Relaxed structures from a DFT study of F in place of O at the 180° domain wall on (100) in polar orthorhombic (Pca21) HfO2

They can include metastable forms and reference structures, such as a clean host or a free molecule. Learned potentials proposed many of the starting structures, and made any amorphous part.

The defect with the wall at one place (FHf64O127, charge +1), relaxed in r2SCAN+rVV10:
192
Lattice="5.0433 5.0175 0 -5.0433 5.0175 0 -0.0796 -0.0986 41.7542" pbc="T T T"
Hf 0.086 4.908 0.184
Hf 0.086 9.924 0.185
O -2.813 5.756 0.607
O 2.23 5.756 0.607
O -1.25 3.391 1.254
O -1.25 8.409 1.254
O 1.269 3.573 1.362
O 1.269 8.59 1.362
O -0.49 0.773 1.942
O -0.49 5.791 1.943
Hf -2.42 4.871 2.447
Hf 2.623 4.871 2.447
Hf 0.056 2.547 2.788
Hf 0.056 7.565 2.788
O -3.097 6.609 3.24
O 1.947 6.609 3.24
O -1.183 3.927 3.851
O 3.861 3.927 3.851
O -3.711 3.909 3.978
O 1.332 3.91 3.977
O -0.606 1.569 4.528
O -0.606 6.587 4.528
Hf -2.451 2.547 5.046
Hf -2.452 7.565 5.046
Hf 0.073 4.873 5.394
Hf 0.073 9.891 5.394
O -3.127 5.85 5.882
O 1.916 5.85 5.882
O -1.192 3.502 6.445
O -1.192 8.519 6.445
O 1.33 3.505 6.593
O 1.33 8.523 6.593
O -0.606 0.834 7.148
O -0.606 5.852 7.148
Hf -2.452 4.878 7.656
Hf 2.591 4.878 7.656
Hf 0.071 2.548 8.001
Hf 0.071 7.565 8.002
O -3.125 6.595 8.501
O 1.918 6.595 8.5
O -1.193 3.919 9.056
O 3.85 3.919 9.056
O -3.716 3.925 9.198
O 1.327 3.924 9.197
O -0.596 1.583 9.781
O -0.596 6.601 9.782
Hf -2.454 2.553 10.265
Hf -2.453 7.57 10.265
Hf 0.075 4.876 10.608
Hf 0.075 9.894 10.608
O -3.1 5.829 11.094
O 1.943 5.829 11.093
O -1.204 3.532 11.674
O -1.204 8.55 11.674
O 1.316 3.485 11.782
O 1.316 8.503 11.783
O -0.508 0.794 12.449
O -0.507 5.811 12.449
Hf -2.463 4.894 12.866
Hf 2.579 4.895 12.865
Hf 0.092 2.573 13.196
Hf 0.09 7.59 13.196
O -2.829 6.737 13.596
O 2.211 6.738 13.596
O -1.303 3.799 14.342
O 3.74 3.801 14.342
O -3.825 4.136 14.339
O 1.219 4.136 14.338
O 0.23 1.724 15.085
O 0.227 6.741 15.085
Hf 2.342 2.578 15.465
Hf 2.34 7.595 15.465
Hf -0.142 4.897 15.795
Hf 4.901 4.898 15.796
O -2.097 5.82 16.235
O 2.946 5.82 16.235
O 1.122 3.495 16.895
O 1.122 8.513 16.896
O -1.403 3.538 17.009
O -1.402 8.556 17.009
O 0.494 0.82 17.589
O 0.494 5.837 17.588
Hf -2.68 4.89 18.053
Hf 2.363 4.89 18.053
Hf -0.15 2.565 18.396
Hf -0.15 7.582 18.396
O -2.006 6.609 18.905
O 3.037 6.609 18.905
O -3.93 3.935 19.481
O 1.113 3.935 19.48
O -1.411 3.933 19.628
O 3.633 3.932 19.628
O 0.526 1.591 20.181
O 0.526 6.609 20.182
Hf 2.368 2.561 20.661
Hf 2.369 7.579 20.662
Hf -0.148 4.891 21.006
Hf 4.896 4.892 21.005
O -1.989 5.874 21.542
O 3.055 5.874 21.541
O 1.113 3.526 22.085
O 1.114 8.544 22.088
O -1.41 3.521 22.244
O -1.411 8.541 22.245
O 0.534 0.852 22.796
O 0.534 5.873 22.795
Hf -2.671 4.898 23.274
Hf 2.371 4.897 23.273
Hf -0.147 2.564 23.617
Hf -0.147 7.59 23.613
O -1.98 6.599 24.166
O 3.058 6.598 24.166
O -3.93 3.935 24.707
O 1.113 3.93 24.691
O -1.41 3.938 24.854
O 3.637 3.94 24.868
O 0.532 1.586 25.422
O 0.539 6.614 25.409
Hf -2.673 2.56 25.88
Hf 2.376 2.56 25.888
Hf -0.147 4.909 26.21
Hf 4.895 4.891 26.245
O -1.983 5.88 26.787
O 3.068 5.884 26.797
O 1.107 3.541 27.288
O 1.114 8.543 27.335
O -1.415 3.531 27.448
O -1.414 8.539 27.49
O 0.535 5.856 28.03
O 0.545 0.862 28.068
Hf -2.666 4.903 28.522
Hf 2.372 4.888 28.521
Hf -0.18 2.608 28.759
Hf -0.134 7.576 28.856
O -1.994 6.595 29.412
O 3.105 6.577 29.401
O 1.128 3.823 29.92
O -3.916 3.945 29.973
O -1.386 3.905 30.069
O 3.66 3.921 30.1
F 0.528 1.542 30.649
O 0.564 6.574 30.619
Hf -2.639 2.525 31.145
Hf 2.466 2.583 31.172
Hf -0.132 4.866 31.482
Hf -0.132 9.778 31.566
O -1.981 5.843 31.981
O 3.106 5.836 32.002
O 1.142 3.476 32.515
O 1.139 8.467 32.579
O -1.381 3.498 32.684
O -1.368 8.498 32.693
O 0.571 0.832 33.194
O 0.547 5.822 33.239
Hf -2.634 4.857 33.778
Hf 2.385 4.874 33.786
Hf -0.129 2.529 34.115
Hf -0.112 7.522 34.158
O -1.961 6.571 34.605
O 3.071 6.578 34.602
O 1.131 3.898 35.148
O -3.906 3.909 35.162
O -1.381 3.901 35.302
O 3.656 3.902 35.298
O 0.55 1.547 35.842
O 0.564 6.562 35.865
Hf -2.643 2.544 36.401
Hf 2.389 2.536 36.39
Hf -0.131 4.859 36.747
Hf -0.13 9.882 36.74
O -1.977 5.834 37.216
O 3.068 5.837 37.217
O 1.128 3.493 37.769
O 1.129 8.511 37.773
O -1.397 3.485 37.902
O -1.399 8.501 37.896
O 0.514 0.804 38.499
O 0.512 5.817 38.505
Hf -2.638 4.859 39.004
Hf 2.407 4.857 39.002
Hf -0.167 2.534 39.345
Hf -0.168 7.553 39.341
O -2.104 6.642 39.802
O 2.94 6.64 39.802
O -3.848 3.828 40.39
O 1.196 3.826 40.389
O -1.327 4.021 40.493
O 3.717 4.022 40.492
O 0.213 1.642 41.142
O 0.211 6.661 41.142
Hf -2.669 2.493 41.607
Hf 2.375 2.493 41.608

The defect with the wall at one place (FHf64O127, charge +1), relaxed in r2SCAN+rVV10:
192
Lattice="5.0433 5.0175 0 -5.0433 5.0175 0 -0.0796 -0.0986 41.7542" pbc="T T T"
Hf -4.939 4.936 0.152
Hf 0.105 4.936 0.152
O -2.779 5.787 0.61
O 2.264 5.787 0.61
O -1.234 3.41 1.257
O -1.234 8.428 1.258
O 1.287 3.603 1.363
O 1.287 8.62 1.363
O -0.46 0.792 1.949
O -0.46 5.809 1.949
Hf -2.393 4.895 2.417
Hf 2.651 4.895 2.417
Hf 0.078 2.573 2.756
Hf 0.078 7.59 2.756
O -3.072 6.628 3.249
O 1.971 6.628 3.249
O -1.158 3.947 3.85
O 3.885 3.947 3.852
O -3.685 3.934 3.982
O 1.358 3.935 3.982
O -0.58 1.594 4.534
O -0.58 6.612 4.535
Hf -2.424 2.566 5.015
Hf -2.425 7.584 5.016
Hf 0.098 4.895 5.364
Hf 0.098 9.913 5.363
O -3.106 5.879 5.895
O 1.937 5.879 5.895
O -1.165 3.528 6.443
O -1.166 8.546 6.447
O 1.358 3.525 6.6
O 1.359 8.546 6.601
O -0.585 0.856 7.152
O -0.585 5.877 7.151
Hf -2.423 4.902 7.628
Hf 2.619 4.903 7.63
Hf 0.093 2.569 7.973
Hf 0.093 7.595 7.969
O -3.11 6.603 8.521
O 1.928 6.604 8.52
O -1.166 3.936 9.048
O 3.877 3.941 9.063
O -3.69 3.945 9.224
O 1.358 3.942 9.21
O -0.585 1.591 9.777
O -0.592 6.619 9.765
Hf -2.429 2.564 10.244
Hf -2.423 7.582 10.235
Hf -4.949 4.896 10.6
Hf 0.094 4.914 10.566
O 1.93 5.884 11.142
O -3.121 5.889 11.152
O -1.16 3.545 11.643
O -1.168 8.548 11.69
O 1.361 3.535 11.803
O 1.36 8.544 11.845
O -0.599 0.867 12.423
O -0.588 5.86 12.386
Hf -2.426 4.893 12.876
Hf 2.612 4.908 12.877
Hf 0.126 2.612 13.114
Hf 0.08 7.581 13.211
O -3.159 6.58 13.756
O 1.938 6.599 13.767
O -1.182 3.828 14.275
O 3.862 3.948 14.328
O 1.332 3.909 14.424
O -3.713 3.925 14.455
F -0.583 1.546 15.003
O -0.618 6.579 14.975
Hf -2.521 2.586 15.527
Hf -2.458 7.546 15.5
Hf 0.077 4.87 15.836
Hf 0.078 9.782 15.92
O 1.926 5.847 16.335
O -3.161 5.84 16.357
O -1.196 3.48 16.87
O -1.193 8.47 16.933
O 1.327 3.502 17.039
O 1.314 8.503 17.048
O -0.627 0.835 17.548
O -0.603 5.826 17.593
Hf -2.439 4.879 18.141
Hf 2.58 4.862 18.133
Hf 0.073 2.533 18.468
Hf 0.056 7.526 18.512
O -3.127 6.582 18.956
O 1.905 6.575 18.958
O -1.187 3.903 19.503
O 3.851 3.914 19.517
O -3.712 3.903 19.654
O 1.326 3.902 19.658
O -0.606 1.551 20.193
O -0.62 6.566 20.217
Hf -2.446 2.538 20.746
Hf -2.458 7.563 20.757
Hf -4.965 4.868 21.092
Hf 0.08 4.862 21.098
O -3.121 5.838 21.567
O 1.924 5.835 21.565
O -1.182 3.493 22.121
O -1.184 8.511 22.125
O 1.335 3.496 22.27
O 1.337 8.511 22.264
O -0.587 0.822 22.839
O -0.585 5.835 22.845
Hf -2.442 4.864 23.359
Hf 2.602 4.866 23.362
Hf 0.088 2.537 23.706
Hf 0.089 7.556 23.702
O -3.083 6.611 24.159
O 1.962 6.612 24.159
O -1.187 3.892 24.74
O 3.857 3.893 24.74
O -3.711 3.934 24.852
O 1.332 3.933 24.854
O -0.49 1.608 25.514
O -0.489 6.627 25.514
Hf -2.446 2.533 25.962
Hf -2.444 7.55 25.962
Hf -4.926 4.851 26.293
Hf 0.117 4.853 26.292
O -2.813 5.705 26.663
O 2.229 5.706 26.663
O 1.239 3.294 27.411
O -1.282 3.63 27.407
O 1.239 8.312 27.411
O -1.282 8.648 27.407
O 0.247 0.694 28.153
O 0.246 5.712 28.153
Hf -2.673 4.859 28.561
Hf 2.37 4.859 28.561
Hf -0.119 2.536 28.892
Hf -0.12 7.554 28.893
O -2.075 6.639 29.298
O 2.969 6.639 29.298
O -3.898 3.947 29.968
O 1.146 3.946 29.968
O -1.377 3.899 30.076
O 3.666 3.899 30.076
O 0.52 1.602 30.655
O 0.52 6.619 30.655
Hf -2.655 2.555 31.15
Hf 2.388 2.555 31.15
Hf -0.126 4.878 31.493
Hf 4.917 4.879 31.493
O -1.983 5.848 31.966
O 3.06 5.847 31.966
O 1.138 3.506 32.554
O 1.138 8.524 32.553
O -1.385 3.513 32.694
O -1.385 8.53 32.695
O 0.549 0.837 33.248
O 0.548 5.855 33.248
Hf -2.647 4.883 33.757
Hf 2.396 4.883 33.757
Hf -0.124 2.553 34.102
Hf -0.124 7.571 34.102
O -1.969 6.597 34.601
O 3.074 6.597 34.601
O -3.904 3.927 35.158
O 1.139 3.926 35.158
O -1.383 3.929 35.306
O 3.661 3.929 35.306
O 0.554 1.581 35.867
O 0.554 6.598 35.867
Hf -2.646 2.558 36.365
Hf 2.397 2.558 36.365
Hf -0.121 4.885 36.713
Hf 4.922 4.884 36.713
O -1.966 5.861 37.221
O 3.078 5.861 37.221
O 1.14 3.521 37.774
O 1.14 8.539 37.774
O -1.387 3.505 37.901
O -1.387 8.522 37.901
O 0.527 0.823 38.51
O 0.527 5.84 38.51
Hf -2.625 4.883 38.971
Hf 2.419 4.883 38.971
Hf -0.149 2.56 39.312
Hf -0.149 7.578 39.312
O -2.079 6.658 39.807
O 2.965 6.658 39.807
O -3.834 3.856 40.39
O 1.209 3.856 40.39
O -1.315 4.041 40.497
O 3.728 4.041 40.498
O 0.244 1.673 41.144
O 0.244 6.69 41.144
Hf -2.65 2.522 41.575
Hf 2.394 2.522 41.575

The defect with the wall at one place (FHf64O127, charge +1), relaxed in r2SCAN+rVV10:
192
Lattice="5.0433 5.0175 0 -5.0433 5.0175 0 -0.0796 -0.0986 41.7542" pbc="T T T"
Hf 0.079 4.92 0.164
Hf 0.079 9.938 0.164
O -2.81 5.77 0.61
O 2.233 5.769 0.61
O -1.26 3.397 1.257
O -1.26 8.415 1.257
O 1.26 3.586 1.363
O 1.26 8.604 1.363
O -0.491 0.778 1.947
O -0.491 5.796 1.948
Hf -2.423 4.88 2.427
Hf 2.62 4.88 2.427
Hf 0.049 2.557 2.767
Hf 0.049 7.575 2.767
O -3.101 6.616 3.245
O 1.942 6.616 3.245
O -1.189 3.933 3.852
O 3.854 3.933 3.852
O -3.716 3.92 3.979
O 1.327 3.92 3.979
O -0.61 1.58 4.534
O -0.61 6.597 4.534
Hf -2.457 2.553 5.025
Hf -2.456 7.571 5.026
Hf 0.067 4.88 5.373
Hf 0.067 9.897 5.374
O -3.133 5.86 5.888
O 1.91 5.86 5.888
O -1.198 3.512 6.447
O -1.198 8.529 6.447
O 1.324 3.511 6.593
O 1.324 8.528 6.594
O -0.611 0.84 7.155
O -0.611 5.858 7.155
Hf -2.457 4.887 7.636
Hf 2.586 4.887 7.636
Hf 0.063 2.558 7.981
Hf 0.064 7.575 7.982
O -3.133 6.601 8.507
O 1.912 6.601 8.507
O -1.2 3.925 9.059
O 3.843 3.925 9.059
O -3.722 3.935 9.198
O 1.32 3.936 9.197
O -0.602 1.594 9.789
O -0.601 6.611 9.79
Hf -2.459 2.559 10.246
Hf -2.461 7.576 10.245
Hf 0.067 4.881 10.589
Hf 0.068 9.901 10.588
O -3.107 5.837 11.099
O 1.934 5.838 11.099
O -1.211 3.54 11.679
O -1.211 8.558 11.679
O 1.309 3.488 11.78
O 1.309 8.509 11.784
O -0.514 0.799 12.456
O -0.515 5.818 12.461
Hf -2.47 4.903 12.848
Hf 2.573 4.902 12.845
Hf 0.082 2.579 13.181
Hf 0.078 7.604 13.175
O -2.833 6.746 13.6
O 2.205 6.742 13.599
O -1.31 3.804 14.344
O -3.83 4.146 14.347
O 1.213 4.147 14.329
O 3.736 3.816 14.353
O 0.226 1.728 15.098
O 0.225 6.766 15.094
Hf 2.338 2.586 15.448
Hf 2.323 7.599 15.444
Hf -0.146 4.92 15.762
Hf 4.897 4.904 15.796
O -2.103 5.834 16.245
O 2.944 5.835 16.256
O 1.114 3.518 16.866
O 1.12 8.52 16.918
O -1.411 3.553 16.984
O -1.408 8.562 17.027
O 0.499 0.836 17.632
O 0.483 5.824 17.598
Hf -2.679 4.903 18.061
Hf 2.358 4.885 18.06
Hf -0.187 2.614 18.299
Hf -0.141 7.58 18.398
O -2.02 6.609 18.926
O 3.073 6.591 18.91
O 1.123 3.831 19.471
O -3.918 3.953 19.524
O -1.391 3.904 19.607
O 3.655 3.921 19.638
F 0.509 1.551 20.19
O 0.548 6.584 20.164
Hf 2.46 2.584 20.709
Hf 2.397 7.545 20.682
Hf -0.134 4.867 21.021
Hf -0.134 9.778 21.104
O -1.987 5.844 21.512
O 3.101 5.838 21.532
O 1.141 3.475 22.057
O 1.138 8.465 22.12
O -1.383 3.501 22.223
O -1.371 8.501 22.232
O 0.571 0.832 22.73
O 0.548 5.821 22.775
Hf -2.636 4.859 23.316
Hf 2.384 4.876 23.325
Hf -0.126 2.53 23.651
Hf -0.11 7.523 23.695
O -1.956 6.569 24.142
O 3.076 6.576 24.14
O -3.904 3.911 24.7
O 1.133 3.9 24.686
O -1.38 3.896 24.846
O 3.657 3.897 24.842
O 0.56 1.545 25.369
O 0.576 6.559 25.392
Hf -2.638 2.542 25.942
Hf 2.394 2.533 25.932
Hf -0.128 4.86 26.281
Hf -0.127 9.883 26.275
O -1.963 5.84 26.756
O 3.082 5.843 26.758
O 1.131 3.489 27.304
O 1.133 8.507 27.308
O -1.388 3.499 27.468
O -1.39 8.514 27.463
O 0.561 0.832 27.997
O 0.558 5.845 28.003
Hf -2.651 4.866 28.549
Hf 2.394 4.864 28.547
Hf -0.13 2.529 28.892
Hf -0.131 7.548 28.888
O -1.967 6.576 29.375
O 3.077 6.574 29.375
O -3.915 3.908 29.921
O 1.129 3.907 29.921
O -1.392 3.902 30.083
O 3.651 3.903 30.082
O 0.557 1.552 30.619
O 0.556 6.572 30.619
Hf -2.655 2.538 31.16
Hf 2.39 2.539 31.16
Hf -0.135 4.871 31.501
Hf 4.908 4.87 31.501
O -1.97 5.846 31.992
O 3.073 5.846 31.992
O 1.125 3.498 32.537
O 1.125 8.515 32.538
O -1.397 3.5 32.698
O -1.396 8.518 32.698
O 0.549 0.834 33.239
O 0.549 5.851 33.239
Hf -2.657 4.87 33.77
Hf 2.386 4.87 33.77
Hf -0.14 2.537 34.112
Hf -0.139 7.555 34.112
O -1.977 6.582 34.608
O 3.066 6.582 34.608
O -3.922 3.911 35.153
O 1.121 3.911 35.153
O -1.399 3.913 35.309
O 3.644 3.913 35.309
O 0.541 1.562 35.864
O 0.541 6.58 35.864
Hf -2.663 2.545 36.378
Hf 2.38 2.545 36.377
Hf -0.141 4.872 36.724
Hf 4.903 4.872 36.724
O -1.984 5.847 37.223
O 3.059 5.847 37.223
O 1.119 3.507 37.772
O 1.119 8.525 37.772
O -1.409 3.492 37.903
O -1.409 8.51 37.903
O 0.506 0.811 38.509
O 0.506 5.828 38.509
Hf -2.647 4.869 38.984
Hf 2.397 4.869 38.983
Hf -0.174 2.546 39.323
Hf -0.174 7.563 39.323
O -2.105 6.646 39.807
O 2.939 6.646 39.808
O -3.858 3.84 40.39
O 1.185 3.84 40.39
O -1.338 4.028 40.498
O 3.705 4.028 40.498
O 0.216 1.656 41.144
O 0.215 6.674 41.144
Hf -2.676 2.506 41.587
Hf 2.367 2.506 41.587

The defect with the wall at one place (FHf64O127, charge +1), relaxed in r2SCAN+rVV10:
192
Lattice="5.0433 5.0175 0 -5.0433 5.0175 0 -0.0796 -0.0986 41.7542" pbc="T T T"
Hf 0.081 4.922 0.164
Hf 0.081 9.939 0.164
O -2.808 5.772 0.611
O 2.234 5.772 0.611
O -1.258 3.399 1.258
O -1.258 8.416 1.258
O 1.262 3.588 1.363
O 1.262 8.606 1.364
O -0.489 0.781 1.947
O -0.488 5.799 1.948
Hf -2.42 4.882 2.429
Hf 2.623 4.883 2.428
Hf 0.052 2.56 2.768
Hf 0.052 7.577 2.768
O -3.099 6.618 3.248
O 1.944 6.618 3.247
O -1.185 3.937 3.853
O 3.858 3.937 3.853
O -3.713 3.923 3.982
O 1.33 3.922 3.981
O -0.608 1.583 4.534
O -0.608 6.6 4.534
Hf -2.453 2.557 5.027
Hf -2.453 7.574 5.027
Hf 0.07 4.884 5.375
Hf 0.07 9.902 5.375
O -3.133 5.866 5.892
O 1.91 5.866 5.891
O -1.194 3.516 6.447
O -1.194 8.534 6.447
O 1.329 3.517 6.599
O 1.329 8.534 6.6
O -0.612 0.847 7.151
O -0.612 5.864 7.151
Hf -2.453 4.892 7.639
Hf 2.59 4.892 7.639
Hf 0.065 2.562 7.982
Hf 0.065 7.579 7.983
O -3.137 6.599 8.515
O 1.907 6.6 8.514
O -1.196 3.93 9.059
O 3.848 3.93 9.06
O -3.717 3.936 9.212
O 1.325 3.937 9.21
O -0.613 1.588 9.773
O -0.613 6.606 9.773
Hf -2.456 2.561 10.25
Hf -2.457 7.578 10.248
Hf 0.066 4.89 10.594
Hf 0.068 9.91 10.593
O -3.132 5.868 11.129
O 1.91 5.867 11.128
O -1.198 3.529 11.675
O -1.198 8.547 11.675
O 1.322 3.512 11.814
O 1.324 8.535 11.818
O -0.599 0.843 12.409
O -0.601 5.862 12.411
Hf -2.457 4.895 12.861
Hf 2.586 4.893 12.857
Hf 0.069 2.571 13.204
Hf 0.067 7.596 13.199
O -3.108 6.631 13.724
O 1.934 6.631 13.716
O -1.209 3.911 14.294
O 3.838 3.922 14.3
O -3.733 3.965 14.408
O 1.314 3.967 14.389
O -0.522 1.634 15.091
O -0.506 6.673 15.077
Hf -2.481 2.544 15.457
Hf -2.461 7.575 15.457
Hf -4.948 4.878 15.811
Hf 0.086 4.89 15.776
O -2.822 5.731 16.224
O 2.181 5.731 16.229
O 1.21 3.317 16.923
O -1.314 3.646 16.941
O 1.216 8.328 16.976
O -1.308 8.683 16.977
O 0.263 0.727 17.742
O 0.196 5.695 17.715
Hf -2.705 4.879 18.087
Hf 2.321 4.857 18.082
Hf -0.176 2.598 18.309
Hf -0.138 7.557 18.405
O 2.964 6.621 18.845
O -2.123 6.643 18.878
O 1.12 3.849 19.502
O -1.39 3.871 19.612
O 3.658 3.895 19.633
O -3.914 3.966 19.552
F 0.461 1.575 20.214
O 0.508 6.604 20.188
Hf 2.448 2.58 20.711
Hf 2.382 7.541 20.682
Hf -0.145 4.859 21.023
Hf -0.143 9.77 21.102
O -2.009 5.83 21.492
O 3.081 5.824 21.51
O 1.135 3.467 22.066
O 1.132 8.458 22.127
O -1.391 3.498 22.226
O -1.378 8.496 22.233
O 0.556 0.822 22.733
O 0.536 5.813 22.778
Hf -2.646 4.853 23.316
Hf 2.376 4.87 23.323
Hf -0.132 2.526 23.652
Hf -0.116 7.519 23.694
O -1.965 6.565 24.136
O 3.067 6.573 24.133
O -3.909 3.908 24.702
O 1.129 3.899 24.688
O -1.386 3.892 24.846
O 3.652 3.892 24.841
O 0.554 1.543 25.369
O 0.57 6.557 25.392
Hf -2.643 2.537 25.941
Hf 2.389 2.529 25.931
Hf -0.132 4.856 26.28
Hf -0.131 9.879 26.275
O -1.967 5.836 26.753
O 3.078 5.839 26.755
O 1.128 3.484 27.304
O 1.13 8.503 27.308
O -1.391 3.495 27.467
O -1.393 8.511 27.462
O 0.558 0.828 27.996
O 0.555 5.841 28.002
Hf -2.654 4.863 28.548
Hf 2.391 4.861 28.546
Hf -0.132 2.527 28.89
Hf -0.133 7.545 28.887
O -1.97 6.573 29.373
O 3.075 6.571 29.373
O -3.918 3.906 29.921
O 1.126 3.905 29.92
O -1.394 3.9 30.082
O 3.649 3.9 30.081
O 0.555 1.55 30.617
O 0.554 6.569 30.618
Hf -2.656 2.536 31.159
Hf 2.388 2.537 31.159
Hf -0.136 4.868 31.5
Hf 4.907 4.867 31.5
O -1.972 5.844 31.99
O 3.071 5.844 31.99
O 1.124 3.496 32.536
O 1.124 8.513 32.537
O -1.397 3.499 32.697
O -1.397 8.516 32.697
O 0.548 0.832 33.237
O 0.548 5.85 33.237
Hf -2.657 4.869 33.769
Hf 2.386 4.869 33.769
Hf -0.14 2.536 34.111
Hf -0.14 7.554 34.111
O -1.978 6.581 34.607
O 3.065 6.581 34.607
O -3.922 3.91 35.153
O 1.121 3.91 35.153
O -1.399 3.913 35.308
O 3.644 3.913 35.308
O 0.542 1.562 35.862
O 0.541 6.58 35.862
Hf -2.663 2.545 36.377
Hf 2.38 2.545 36.377
Hf -0.14 4.872 36.724
Hf 4.904 4.872 36.724
O -1.983 5.847 37.222
O 3.06 5.847 37.222
O 1.12 3.507 37.772
O 1.12 8.525 37.772
O -1.408 3.492 37.902
O -1.408 8.51 37.902
O 0.507 0.811 38.507
O 0.507 5.829 38.508
Hf -2.645 4.87 38.983
Hf 2.398 4.87 38.983
Hf -0.172 2.547 39.323
Hf -0.172 7.564 39.323
O -2.103 6.647 39.807
O 2.94 6.647 39.808
O -3.856 3.841 40.391
O 1.188 3.842 40.391
O -1.336 4.03 40.497
O 3.707 4.03 40.497
O 0.218 1.658 41.144
O 0.217 6.675 41.144
Hf -2.674 2.508 41.587
Hf 2.369 2.508 41.587

The defect with the wall at one place (FHf64O127, charge +1), relaxed in r2SCAN+rVV10:
192
Lattice="5.0433 5.0175 0 -5.0433 5.0175 0 -0.0796 -0.0986 41.7542" pbc="T T T"
Hf 0.085 4.922 0.164
Hf 0.084 9.939 0.164
O -2.804 5.772 0.61
O 2.239 5.773 0.61
O -1.253 3.4 1.257
O -1.253 8.417 1.257
O 1.267 3.589 1.363
O 1.267 8.606 1.363
O -0.484 0.782 1.947
O -0.484 5.799 1.947
Hf -2.416 4.883 2.428
Hf 2.627 4.883 2.428
Hf 0.057 2.56 2.768
Hf 0.057 7.578 2.768
O -3.094 6.618 3.247
O 1.949 6.618 3.247
O -1.18 3.937 3.852
O 3.863 3.937 3.852
O -3.708 3.923 3.982
O 1.336 3.923 3.982
O -0.603 1.583 4.533
O -0.604 6.601 4.533
Hf -2.447 2.558 5.027
Hf -2.447 7.575 5.027
Hf 0.076 4.885 5.375
Hf 0.076 9.903 5.375
O -3.129 5.868 5.893
O 1.914 5.868 5.892
O -1.188 3.518 6.447
O -1.188 8.535 6.447
O 1.335 3.519 6.601
O 1.335 8.537 6.602
O -0.609 0.849 7.149
O -0.608 5.866 7.149
Hf -2.447 4.894 7.64
Hf 2.596 4.894 7.64
Hf 0.071 2.562 7.983
Hf 0.071 7.579 7.983
O -3.135 6.598 8.517
O 1.909 6.599 8.517
O -1.19 3.931 9.058
O 3.854 3.932 9.058
O -3.711 3.935 9.217
O 1.332 3.935 9.217
O -0.613 1.587 9.766
O -0.613 6.604 9.767
Hf -2.45 2.562 10.252
Hf -2.45 7.58 10.251
Hf 0.07 4.893 10.594
Hf 0.07 9.912 10.593
O -3.137 5.877 11.135
O 1.906 5.877 11.136
O -1.192 3.531 11.674
O -1.192 8.549 11.673
O 1.33 3.52 11.83
O 1.331 8.54 11.831
O -0.611 0.856 12.389
O -0.612 5.875 12.39
Hf -2.453 4.901 12.862
Hf 2.591 4.9 12.862
Hf 0.07 2.57 13.207
Hf 0.07 7.592 13.203
O 1.911 6.61 13.749
O -3.132 6.608 13.752
O -1.194 3.934 14.288
O 3.851 3.936 14.29
O -3.717 3.949 14.441
O 1.326 3.949 14.433
O -0.601 1.6 15.03
O -0.599 6.624 15.024
Hf -2.456 2.567 15.472
Hf -2.448 7.587 15.47
Hf -4.967 4.893 15.827
Hf 0.07 4.903 15.806
O -3.114 5.867 16.363
O 1.92 5.862 16.351
O -1.194 3.55 16.899
O -1.195 8.567 16.911
O 1.326 3.515 17.003
O 1.333 8.531 17.03
O -0.528 0.818 17.716
O -0.558 5.825 17.705
Hf -2.48 4.907 18.111
Hf 2.585 4.905 18.091
Hf 0.089 2.629 18.343
Hf 0.118 7.581 18.411
O 2.155 6.722 18.844
O -2.972 6.709 18.905
O -1.302 3.743 19.563
O 3.749 3.78 19.555
O -3.827 4.131 19.615
O 1.211 4.084 19.577
F 0.048 1.682 20.303
O 0.177 6.744 20.326
Hf 2.445 2.595 20.716
Hf 2.338 7.555 20.72
Hf -0.143 4.878 21.037
Hf -0.137 9.776 21.103
O -2.104 5.791 21.446
O 2.97 5.77 21.447
O 1.147 3.426 22.087
O -1.385 3.511 22.22
O 1.137 8.448 22.157
O -1.363 8.52 22.241
O 0.515 0.803 22.743
O 0.51 5.786 22.802
Hf -2.654 4.853 23.314
Hf 2.372 4.858 23.322
Hf -0.133 2.529 23.652
Hf -0.122 7.519 23.697
O -1.982 6.574 24.118
O 3.052 6.576 24.11
O -3.913 3.912 24.708
O 1.128 3.9 24.697
O -1.389 3.89 24.842
O 3.65 3.887 24.846
O 0.546 1.544 25.37
O 0.559 6.561 25.398
Hf -2.647 2.536 25.936
Hf 2.384 2.529 25.932
Hf -0.134 4.854 26.28
Hf -0.133 9.877 26.275
O -1.972 5.833 26.747
O 3.071 5.837 26.747
O 1.126 3.481 27.306
O 1.129 8.5 27.309
O -1.393 3.493 27.464
O -1.395 8.511 27.462
O 0.554 0.826 27.995
O 0.55 5.837 28.003
Hf -2.655 4.861 28.546
Hf 2.389 4.86 28.545
Hf -0.134 2.526 28.89
Hf -0.135 7.544 28.886
O -1.972 6.572 29.37
O 3.073 6.571 29.37
O -3.918 3.905 29.919
O 1.126 3.904 29.919
O -1.395 3.899 30.079
O 3.648 3.899 30.079
O 0.553 1.55 30.616
O 0.553 6.569 30.617
Hf -2.657 2.535 31.157
Hf 2.387 2.536 31.157
Hf -0.137 4.867 31.498
Hf 4.907 4.866 31.499
O -1.972 5.843 31.988
O 3.071 5.843 31.988
O 1.124 3.495 32.535
O 1.124 8.513 32.535
O -1.397 3.498 32.695
O -1.397 8.515 32.695
O 0.548 0.831 33.236
O 0.548 5.849 33.236
Hf -2.657 4.868 33.767
Hf 2.386 4.868 33.767
Hf -0.139 2.535 34.11
Hf -0.139 7.553 34.11
O -1.977 6.58 34.605
O 3.066 6.58 34.605
O -3.921 3.91 35.151
O 1.122 3.91 35.151
O -1.398 3.912 35.306
O 3.645 3.912 35.307
O 0.543 1.562 35.861
O 0.543 6.579 35.861
Hf -2.661 2.544 36.376
Hf 2.382 2.544 36.376
Hf -0.138 4.872 36.723
Hf 4.905 4.872 36.722
O -1.981 5.847 37.221
O 3.062 5.847 37.221
O 1.122 3.507 37.771
O 1.122 8.525 37.771
O -1.405 3.492 37.901
O -1.405 8.51 37.901
O 0.509 0.811 38.506
O 0.509 5.828 38.507
Hf -2.642 4.87 38.982
Hf 2.401 4.869 38.982
Hf -0.169 2.546 39.322
Hf -0.169 7.564 39.322
O -2.1 6.647 39.806
O 2.943 6.647 39.807
O -3.853 3.841 40.39
O 1.19 3.841 40.39
O -1.333 4.029 40.496
O 3.711 4.029 40.496
O 0.22 1.657 41.143
O 0.22 6.675 41.143
Hf -2.67 2.508 41.586
Hf 2.373 2.508 41.587
